Computed properties of Nb3TiSi2Sn2 (P3m1)

Nb3TiSi2Sn2 was derived from Nb3TiC2Sn2 (P3m1; itself a constructed crystal) by replacing C by Si.

r2SCAN: meta-GGA DFT, gave the structure
HSE06: hybrid DFT, relaxed for itself
PBEsol: plane-wave DFT, relaxed for itself

Computing times, on virtual CPUs of a shared Intel Xeon server
Method | k-points | One run
r2SCAN | 12×12×3 | 2.2 min on 1 CPU
PBEsol | 12×12×3 | 88 s on 1 CPU
HISS | 10×10×3 | 2.1 min on 6 CPUs
HSE06 | 10×10×3 | 89 s on 6 CPUs
One run is the wall time to compute the 8-atom cell from scratch, at fixed geometry with those k-points, plus any analysis of its bands, orbitals and charges, which differs between methods.

HSE06 tends to make a metal's bands too wide and its moments too large, so a GGA is often nearer to measurement. The density of states is a broadened average over interpolated bands, and can be 20% or more from the value at the Fermi level itself.

data_Nb3TiSi2Sn2
_symmetry_space_group_name_H-M 'P3m1'
_symmetry_Int_Tables_number 156
_cell_length_a 3.635
_cell_length_b 3.635
_cell_length_c 13.316
_cell_angle_alpha 90
_cell_angle_beta 90
_cell_angle_gamma 120
loop_
_atom_site_label
_atom_site_fract_x
_atom_site_fract_y
_atom_site_fract_z
Si1 0.6667 0.3333 0.4179
Si2 0.6667 0.3333 0.9216
Ti1 0 0 0.0211
Nb1 0 0 0.316
Nb2 0.3333 0.6667 0.5202
Nb3 0.3333 0.6667 0.817
Sn1 0 0 0.6685
Sn2 0.3333 0.6667 0.1673

Property | Method and value
Formation energy (eV/atom) | r2SCAN gives −0.287, HSE06 gives −0.322, PBEsol gives −0.312
Volume per atom (Å³) | r2SCAN gives 19.05, HSE06 gives 18.72, PBEsol gives 18.58
Bulk modulus (GPa) | r2SCAN gives 128, PBEsol gives 132
Density of states at E_F (states/eV per atom) | r2SCAN gives 0.43, HSE06 gives 0.35, PBEsol gives 0.43
Shear modulus (GPa) | r2SCAN gives 62, PBEsol gives 63

It has no band gap in r2SCAN, and the states at the Fermi level are mainly Nb d and Ti d. It has none in HISS or HSE06 either.

At 0 K, PBEsol finds no imaginary vibration at the zone centre.